Relaxed structures from a DFT study of the reaction H2(g) + Cl* → H* + HCl(g) (exchange with a surface group; the two bonds swap partners) at a surface Si atom on Cl-covered Si(110)

They can include metastable forms and reference structures, such as a clean host or a free molecule. Learned potentials proposed many of the starting structures, and made any amorphous part.

A slab (Cl12H14Si60), relaxed in r2SCAN+rVV10 with the first 24 atoms held:
86
Lattice="11.5311 0 0 0 10.8716 0 0 0 25" pbc="T T F"
H 0 0.499 6
H 3.844 0.499 6
H 7.687 0.499 6
H 1.922 3.578 6
H 5.766 3.578 6
H 9.609 3.578 6
H 0 5.934 6
H 3.844 5.934 6
H 7.687 5.934 6
H 1.922 9.014 6
H 5.766 9.014 6
H 9.609 9.014 6
Si 0 1.359 7.217
Si 3.844 1.359 7.217
Si 7.687 1.359 7.217
Si 1.922 2.718 7.217
Si 5.766 2.718 7.217
Si 9.609 2.718 7.217
Si 0 6.795 7.217
Si 3.844 6.795 7.217
Si 7.687 6.795 7.217
Si 1.922 8.154 7.217
Si 5.766 8.154 7.217
Si 9.609 8.154 7.217
Si 1.922 4.077 9.131
Si 5.765 4.077 9.131
Si 9.609 4.077 9.131
Si 0 5.434 9.127
Si 3.843 5.434 9.127
Si 7.687 5.434 9.127
Si 1.922 9.513 9.131
Si 5.765 9.513 9.131
Si 9.609 9.513 9.131
Si 0 10.87 9.127
Si 3.843 10.87 9.127
Si 7.687 10.87 9.127
Si 0 1.363 11.04
Si 3.843 1.363 11.04
Si 7.687 1.364 11.04
Si 1.921 2.713 11.049
Si 5.765 2.713 11.049
Si 9.609 2.713 11.049
Si -0.001 6.799 11.04
Si 3.843 6.799 11.041
Si 7.687 6.799 11.04
Si 1.921 8.148 11.049
Si 5.765 8.148 11.049
Si 9.608 8.148 11.049
Si -0.001 5.419 12.939
Si 3.843 5.418 12.94
Si 7.687 5.418 12.938
Si -0.001 10.855 12.939
Si 3.843 10.854 12.939
Si 7.687 10.855 12.939
Si 1.921 4.091 12.955
Si 5.765 4.091 12.956
Si 9.609 4.091 12.955
Si 1.921 9.527 12.955
Si 5.765 9.527 12.955
Si 9.609 9.527 12.955
Si -0.001 1.386 14.8
Si 3.843 1.385 14.799
Si 7.687 1.386 14.799
Si 1.922 2.68 14.818
Si 5.765 2.68 14.818
Si 9.609 2.681 14.819
Si -0.001 6.822 14.8
Si 3.843 6.822 14.801
Si 7.687 6.821 14.798
Si 1.921 8.116 14.819
Si 5.765 8.116 14.817
Si 9.608 8.117 14.818
Cl 0 0.544 16.665
Cl 3.843 0.543 16.665
Cl 7.685 0.547 16.665
Cl 1.922 3.437 16.721
Cl 5.763 3.435 16.723
Cl 9.61 3.435 16.723
Cl -0.001 5.981 16.665
Cl 3.844 5.983 16.667
Cl 7.687 5.979 16.663
Cl 1.92 8.872 16.723
Cl 5.768 8.875 16.72
Cl 9.606 8.874 16.722
H 5.74 0.079 19.48
H 6.246 10.424 19.614

A slab (Cl11H13Si60), relaxed in r2SCAN+rVV10 with the first 24 atoms held:
84
Lattice="11.5311 0 0 0 10.8716 0 0 0 25" pbc="T T F"
H 0 0.499 6
H 3.844 0.499 6
H 7.687 0.499 6
H 1.922 3.578 6
H 5.766 3.578 6
H 9.609 3.578 6
H 0 5.934 6
H 3.844 5.934 6
H 7.687 5.934 6
H 1.922 9.014 6
H 5.766 9.014 6
H 9.609 9.014 6
Si 0 1.359 7.217
Si 3.844 1.359 7.217
Si 7.687 1.359 7.217
Si 1.922 2.718 7.217
Si 5.766 2.718 7.217
Si 9.609 2.718 7.217
Si 0 6.795 7.217
Si 3.844 6.795 7.217
Si 7.687 6.795 7.217
Si 1.922 8.154 7.217
Si 5.766 8.154 7.217
Si 9.609 8.154 7.217
Si 7.693 -0.001 9.134
Si 1.919 4.075 9.138
Si 5.766 4.078 9.116
Si 9.614 4.075 9.139
Si 0.001 5.443 9.142
Si 3.843 5.432 9.121
Si 7.69 5.431 9.118
Si 1.919 9.511 9.134
Si 5.766 9.518 9.132
Si 9.612 9.513 9.133
Si 0 10.868 9.12
Si 3.839 10.87 9.134
Si 0 1.347 11.037
Si 5.768 2.695 11.007
Si 3.84 6.808 11.022
Si 7.691 6.809 11.015
Si 3.84 1.355 11.057
Si 7.696 1.355 11.06
Si 1.915 2.708 11.061
Si 9.618 2.709 11.062
Si 11.53 6.81 11.068
Si 1.925 8.16 11.063
Si 5.764 8.159 11.052
Si 9.605 8.162 11.06
Si 5.767 4.086 12.869
Si 3.845 5.405 12.889
Si 7.687 5.405 12.883
Si 0.001 10.822 12.927
Si 3.853 0.007 12.992
Si 7.678 0.01 12.998
Si 1.914 4.088 12.971
Si 9.617 4.089 12.973
Si 0.001 5.439 12.985
Si 1.945 9.517 12.991
Si 5.766 9.534 12.971
Si 9.584 9.52 12.99
Si 3.883 1.448 14.846
Si 11.529 1.355 14.769
Si 1.908 2.67 14.838
Si 9.619 2.672 14.84
Si 5.763 2.804 14.795
Si 3.87 6.761 14.77
Si 7.662 6.759 14.763
Si 5.766 8.093 14.809
Si 7.646 1.45 14.857
Si 0.002 6.846 14.867
Si 1.963 8.088 14.857
Si 9.57 8.087 14.854
H 5.751 3.618 16.033
Cl 7.559 5.741 16.546
Cl 11.527 0.393 16.578
Cl 3.976 5.749 16.557
Cl 3.95 0.662 16.743
Cl 1.817 3.41 16.75
Cl 5.768 8.843 16.717
Cl 7.591 0.66 16.752
Cl 9.723 3.408 16.753
Cl 0.002 6.049 16.755
Cl 9.426 8.848 16.754
Cl 2.104 8.851 16.756
